Relaxed structures: P63/mmc RhTe(10-11) on P-3m1 NiTe2(0001)

2 cells of RhTe(10-11) on 4 of NiTe2(0001), with [1-210] along [11-20]; the film is strained by +0.0% and −3.9% in the plane and +2.9% along its normal. The learned potential PET-MAD placed the film on the substrate, for up to three pairs of terminations. DFT then relaxed up to 6 Å on each side of the interface, with the rest of the substrate held and the rest of the film rigid, and the same atoms of each slab alone.

The interface (12 Ni, 16 Rh and 40 Te atoms), relaxed in r2SCAN+rVV10:
68
Lattice="3.849 0 0 0 13.3334 0 0 0 40.32" pbc="T T F"
Te 1.924 1.106 7.269
Te 0 4.439 7.269
Te 1.924 7.772 7.269
Te 0 11.106 7.269
Ni 1.925 3.326 8.596
Ni 0.001 6.659 8.596
Ni 1.925 9.993 8.596
Ni 0.001 13.326 8.596
Te 3.848 2.217 9.875
Te 1.923 5.55 9.875
Te 3.848 8.884 9.875
Te 1.923 12.217 9.875
Te 1.925 1.111 12.609
Te 0 4.444 12.609
Te 1.925 7.778 12.609
Te 0 11.111 12.609
Ni 0 0 13.911
Ni 1.925 3.333 13.911
Ni 0 6.667 13.911
Ni 1.925 10 13.911
Te 0 2.222 15.213
Te 1.925 5.556 15.213
Te 0 8.889 15.213
Te 1.925 12.222 15.213
Te 1.996 1.051 17.914
Te 0.158 4.48 17.917
Te 1.855 7.718 17.914
Te 3.693 11.147 17.917
Ni 2.093 3.361 19.117
Ni 1.758 10.027 19.116
Ni 0.033 6.597 19.311
Ni 3.818 13.264 19.31
Te 0.295 2.216 20.443
Te 3.556 8.883 20.443
Te 2.092 5.553 20.77
Te 1.758 12.22 20.77
Rh 2.251 3.185 21.89
Rh 1.599 9.852 21.89
Te 2.884 0.966 23.357
Te 0.965 7.633 23.357
Rh 2.76 5.719 23.525
Rh 1.089 12.385 23.525
Te 0.838 3.992 23.958
Te 3.011 10.659 23.958
Rh 0.932 1.59 25.155
Rh 2.917 8.258 25.154
Te 2.877 5.829 26.334
Te 0.972 12.495 26.334
Rh 0.961 4.027 26.753
Rh 2.888 10.694 26.754
Te 2.872 2.195 26.928
Te 0.977 8.861 26.928
Rh 0.962 6.496 28.137
Rh 2.887 13.163 28.137
Te 0.96 3.98 29.562
Te 2.885 10.646 29.562
Te 0.963 0.279 29.828
Te 2.888 6.946 29.828
Rh 2.888 2.052 30.201
Rh 0.963 8.719 30.201
Rh 2.883 4.791 31.316
Rh 0.958 11.458 31.316
Rh 0.966 0.82 32.305
Rh 2.89 7.486 32.305
Te 2.886 2.534 32.797
Te 0.961 9.201 32.797
Te 0.962 5.74 33.028
Te 2.887 12.406 33.028

The strained slab of P63/mmc RhTe(10-11) alone (16 Rh and 16 Te atoms), relaxed in r2SCAN+rVV10:
32
Lattice="3.849 0 0 0 13.3334 0 0 0 24" pbc="T T F"
Te 2.883 0.424 6.712
Te 0.962 7.09 6.709
Rh 2.886 2.78 7.511
Rh 0.959 9.446 7.509
Rh 2.886 5.825 8.005
Rh 0.958 12.49 8.005
Te 0.962 4.098 8.378
Te 2.883 10.764 8.377
Rh 0.962 1.655 9.372
Rh 2.883 8.322 9.371
Te 2.885 5.914 10.626
Te 0.96 12.581 10.626
Te 2.886 2.144 11.068
Rh 0.961 4.001 11.117
Te 0.959 8.811 11.069
Rh 2.883 10.668 11.117
Rh 0.96 6.518 12.417
Rh 2.885 13.184 12.417
Te 0.958 4.001 13.842
Te 2.883 10.668 13.842
Te 0.961 0.301 14.108
Te 2.885 6.968 14.108
Rh 2.886 2.074 14.482
Rh 0.961 8.741 14.482
Rh 2.881 4.812 15.596
Rh 0.956 11.479 15.596
Rh 0.964 0.841 16.585
Rh 2.888 7.508 16.585
Te 2.884 2.556 17.078
Te 0.959 9.223 17.078
Te 0.96 5.761 17.308
Te 2.885 12.428 17.308

The interface (12 Ni, 16 Rh and 40 Te atoms), relaxed in r2SCAN+rVV10:
68
Lattice="3.849 0 0 0 13.3334 0 0 0 40.32" pbc="T T F"
Te 1.924 1.106 6.996
Te 0 4.439 6.996
Te 1.924 7.772 6.996
Te 0 11.106 6.996
Ni 1.925 3.326 8.323
Ni 0.001 6.659 8.323
Ni 1.925 9.993 8.323
Ni 0.001 13.326 8.323
Te 3.848 2.217 9.601
Te 1.923 5.55 9.601
Te 3.848 8.884 9.601
Te 1.923 12.217 9.601
Te 1.925 1.111 12.335
Te 0 4.444 12.335
Te 1.925 7.778 12.335
Te 0 11.111 12.335
Ni 0 0 13.638
Ni 1.925 3.333 13.638
Ni 0 6.667 13.638
Ni 1.925 10 13.638
Te 0 2.222 14.94
Te 1.925 5.556 14.94
Te 0 8.889 14.94
Te 1.925 12.222 14.94
Te 1.982 1.104 17.622
Te 3.698 4.464 17.646
Te 1.852 7.771 17.622
Te 0.135 11.13 17.644
Ni 1.792 3.332 18.927
Ni 2.042 9.999 18.926
Ni 0.124 0.003 18.958
Ni 3.708 6.67 18.958
Te 3.743 2.239 20.188
Te 0.091 8.906 20.189
Te 1.652 5.526 20.33
Te 2.178 12.193 20.328
Te 0.875 0.76 22.854
Te 2.94 7.428 22.852
Rh 1.06 5.552 23.023
Rh 2.756 12.219 23.019
Te 2.963 3.816 23.354
Te 0.852 10.483 23.353
Rh 2.835 1.423 24.597
Rh 0.98 8.09 24.596
Te 0.967 5.695 25.785
Te 2.846 12.361 25.785
Rh 2.893 3.898 26.052
Rh 0.921 10.564 26.052
Te 0.939 2.053 26.377
Te 2.874 8.72 26.376
Rh 2.881 6.295 27.59
Rh 0.932 12.961 27.59
Te 2.868 3.897 28.851
Te 0.943 10.564 28.851
Rh 0.946 2.065 29.128
Rh 2.871 8.731 29.128
Te 2.869 0.202 29.363
Te 0.945 6.868 29.363
Rh 0.941 4.498 30.667
Rh 2.866 11.165 30.667
Te 0.946 2.058 31.845
Te 2.87 8.725 31.845
Rh 2.874 0.243 32.009
Rh 0.949 6.91 32.009
Te 2.874 5.192 32.568
Te 0.949 11.859 32.568
Rh 2.869 2.769 33.276
Rh 0.945 9.436 33.276

The strained slab of P63/mmc RhTe(10-11) alone (16 Rh and 16 Te atoms), relaxed in r2SCAN+rVV10:
32
Lattice="3.849 0 0 0 13.3334 0 0 0 24" pbc="T T F"
Te 0.941 0.535 6.738
Te 2.865 7.202 6.738
Te 2.865 3.742 6.919
Te 0.941 10.408 6.919
Rh 0.941 5.476 7.458
Rh 2.866 12.143 7.458
Rh 2.865 1.49 8.465
Rh 0.94 8.156 8.465
Rh 2.865 4.152 9.538
Rh 0.941 10.819 9.538
Te 0.94 5.959 9.926
Te 2.865 12.626 9.926
Te 0.94 2.324 10.199
Te 2.865 8.991 10.199
Rh 2.865 6.274 11.655
Rh 0.94 12.941 11.655
Te 2.864 3.94 12.865
Te 0.939 10.607 12.865
Rh 0.942 2.107 13.142
Rh 2.867 8.774 13.142
Te 2.865 0.244 13.377
Te 0.941 6.911 13.377
Rh 0.938 4.541 14.681
Rh 2.862 11.207 14.681
Te 0.942 2.101 15.859
Te 2.866 8.768 15.859
Rh 2.87 0.286 16.022
Rh 0.946 6.953 16.022
Te 2.87 5.235 16.582
Te 0.946 11.902 16.582
Rh 2.866 2.812 17.29
Rh 0.941 9.479 17.29
